Relaxed structures: P21/c MoO2(010) on Fm-3m VN(100)

3 cells of MoO2(010) on 10 of VN(100), with [001] along [011]; the film is strained by +2.9% and +0.9% in the plane and −2.7% along its normal. The learned potential PET-MAD placed the film on the substrate, for up to three pairs of terminations. DFT then relaxed up to 6 Å on each side of the interface, with the rest of the substrate held and the rest of the film rigid, and the same atoms of each slab alone.

The slab of Fm-3m VN(100) alone (60 N and 60 V atoms), relaxed in r2SCAN+rVV10:
120
Lattice="-5.7975 0 0 -2.8987 -14.4937 0 0 0 24" pbc="T T F"
N -8.692 -14.491 6.756
N -5.793 -14.491 6.756
N -5.793 -11.592 6.756
N -2.894 -11.592 6.756
N -5.793 -8.693 6.756
N -2.894 -8.693 6.756
N -5.793 -5.794 6.756
N -2.894 -5.794 6.756
N -5.793 -2.896 6.756
N -2.894 -2.896 6.756
V -7.246 -13.043 7.004
V -4.348 -13.043 7.004
V -7.246 -10.145 7.004
V -4.348 -10.145 7.004
V -4.348 -7.246 7.004
V -1.449 -7.246 7.004
V -4.348 -4.347 7.004
V -1.449 -4.347 7.004
V -4.348 -1.448 7.004
V -1.449 -1.448 7.004
V -5.795 -11.599 8.806
V -2.897 -11.599 8.806
V -5.795 -8.7 8.806
V -2.897 -8.7 8.806
V -5.795 -5.801 8.806
V -2.897 -5.801 8.806
V -5.795 -2.902 8.806
V -2.897 -2.902 8.806
V -5.795 -0.004 8.806
V -2.897 -0.004 8.806
N -7.243 -13.047 8.917
N -4.344 -13.047 8.917
N -7.243 -10.148 8.917
N -4.344 -10.148 8.917
N -7.243 -7.249 8.917
N -4.344 -7.249 8.917
N -4.344 -4.351 8.917
N -1.445 -4.351 8.917
N -4.344 -1.452 8.917
N -1.445 -1.452 8.917
V -7.247 -13.044 10.951
V -4.348 -13.044 10.951
N -5.798 -11.595 10.951
N -2.899 -11.595 10.951
V -7.247 -10.146 10.951
V -4.348 -10.146 10.951
N -5.798 -8.696 10.951
N -2.899 -8.696 10.951
V -4.348 -7.247 10.951
V -1.449 -7.247 10.951
N -5.798 -5.798 10.951
N -2.899 -5.798 10.951
V -4.348 -4.348 10.951
V -1.449 -4.348 10.951
N -5.798 -2.899 10.951
N -2.899 -2.899 10.951
V -4.348 -1.449 10.951
V -1.449 -1.449 10.951
N -2.899 0 10.951
N 0 0 10.951
V -3.071 -11.623 12.926
V -5.861 -8.657 12.921
V -2.692 -8.677 12.895
V -5.8 -5.906 12.949
V -2.897 -3.104 12.897
V -5.78 -2.752 12.899
V -5.72 -0.108 12.911
V -3.035 -0.05 12.911
N -4.353 -13.171 12.958
N -7.257 -13.018 12.974
V -5.635 -11.594 12.958
N -7.226 -10.208 12.999
N -4.319 -10.054 12.992
N -4.298 -7.262 12.962
N -1.473 -7.19 13.033
V -2.899 -5.613 12.975
N -4.453 -4.354 12.99
N -1.359 -4.331 13.025
N -4.288 -1.518 13.043
N -1.485 -1.465 13.004
N -5.735 -14.477 15.024
V -7.273 -13.184 15.025
V -4.339 -12.944 14.973
N -5.826 -11.584 15.018
N -2.835 -11.634 14.977
N -5.787 -8.796 15.009
N -2.89 -8.645 15.025
V -4.484 -7.256 14.978
N -2.867 -5.866 15.019
N -5.785 -5.698 15.029
V -4.213 -4.34 15.034
N -2.936 -2.84 14.997
N -0.084 -0.02 14.995
V -4.266 -10.199 15.072
V -7.338 -10.147 15.13
V -7.088 -7.239 15.145
V -1.508 -4.298 15.128
N -5.769 -2.889 15.066
V -1.481 -1.53 15.154
V -4.357 -1.315 15.182
V -5.723 -11.525 16.905
V -2.809 -11.548 16.9
V -2.817 -8.81 16.925
V -5.864 -8.657 16.917
V -5.854 -5.861 16.919
V -2.827 -5.755 16.908
V -2.792 -2.924 16.943
V -5.714 -0.051 16.91
V -2.962 -0.073 16.939
N -4.333 -13.008 17.029
V -5.846 -2.82 16.963
N -7.218 -13.058 17.134
N -4.365 -7.241 17.065
N -4.312 -4.368 17.065
N -4.313 -10.123 17.174
N -1.499 -7.267 17.237
N -1.388 -4.337 17.245
N -7.179 -10.166 17.267
N -4.334 -1.525 17.26
N -1.449 -1.391 17.275

The strained slab of P21/c MoO2(010) alone (30 Mo and 60 O atoms), relaxed in r2SCAN+rVV10:
90
Lattice="-5.7975 0 0 -2.8987 -14.4937 0 0 0 25.6" pbc="T T F"
O -3.927 -12.075 6.833
O -6.826 -7.244 6.833
O -3.927 -2.412 6.833
O -8.147 -14.483 6.878
O -5.247 -9.651 6.879
O -2.349 -4.82 6.878
Mo -3.463 -13.46 8.107
Mo -6.361 -8.628 8.106
Mo -3.463 -3.797 8.106
Mo -4.775 -11.014 8.175
Mo -1.877 -6.182 8.175
Mo -4.776 -1.351 8.175
O -5.218 -12.801 8.894
O -6.572 -10.476 8.854
O -2.32 -7.97 8.894
O -3.673 -5.645 8.854
O -5.218 -3.138 8.894
O -0.774 -0.814 8.855
O -8.061 -12.819 9.341
O -5.163 -7.988 9.341
O -2.264 -3.156 9.341
O -3.535 -10.332 9.408
O -6.434 -5.5 9.408
O -3.535 -0.669 9.408
Mo -7.628 -11.179 10.433
Mo -4.73 -6.348 10.433
Mo -1.831 -1.517 10.433
Mo -6.453 -13.344 10.474
Mo -3.554 -8.513 10.474
Mo -6.453 -3.682 10.474
O -4.753 -14.133 11.348
O -7.652 -9.302 11.348
O -4.753 -4.471 11.348
O -6.008 -11.714 11.468
O -3.11 -6.883 11.468
O -6.008 -2.051 11.468
O -3.128 -11.713 11.731
O -6.027 -6.882 11.731
O -3.128 -2.051 11.731
O -7.666 -14.141 11.81
O -4.768 -9.31 11.81
O -1.869 -4.479 11.81
Mo -3.566 -13.353 12.757
Mo -4.694 -11.133 12.836
Mo -6.464 -8.522 12.757
Mo -1.796 -6.301 12.836
Mo -3.566 -3.691 12.757
Mo -4.694 -1.47 12.836
O -6.37 -10.326 13.806
O -3.471 -5.495 13.806
O -0.572 -0.663 13.806
O -5.11 -12.757 13.888
O -2.211 -7.925 13.888
O -5.11 -3.094 13.888
O -8.028 -12.758 14.099
O -5.129 -7.927 14.099
O -2.23 -3.095 14.099
O -3.473 -10.337 14.207
O -6.372 -5.506 14.207
O -3.473 -0.675 14.207
Mo -7.602 -11.134 15.111
Mo -4.703 -6.303 15.111
Mo -1.804 -1.472 15.111
Mo -6.444 -13.335 15.168
Mo -3.545 -8.503 15.168
Mo -6.444 -3.672 15.168
O -4.794 -14.148 16.209
O -1.895 -9.317 16.209
O -4.794 -4.486 16.209
O -6.041 -11.733 16.285
O -3.143 -6.902 16.285
O -6.041 -2.071 16.285
O -7.604 -14.106 16.633
O -3.107 -11.718 16.556
O -4.706 -9.275 16.633
O -6.006 -6.887 16.556
O -1.807 -4.444 16.633
O -3.107 -2.056 16.556
Mo -3.554 -13.45 17.425
Mo -6.453 -8.619 17.425
Mo -3.554 -3.788 17.425
Mo -4.776 -11.146 17.524
Mo -1.877 -6.315 17.524
Mo -4.776 -1.484 17.524
O -6.05 -10.111 18.564
O -3.151 -5.28 18.564
O -0.252 -0.449 18.564
O -4.176 -12.352 18.862
O -7.074 -7.52 18.862
O -4.176 -2.689 18.862
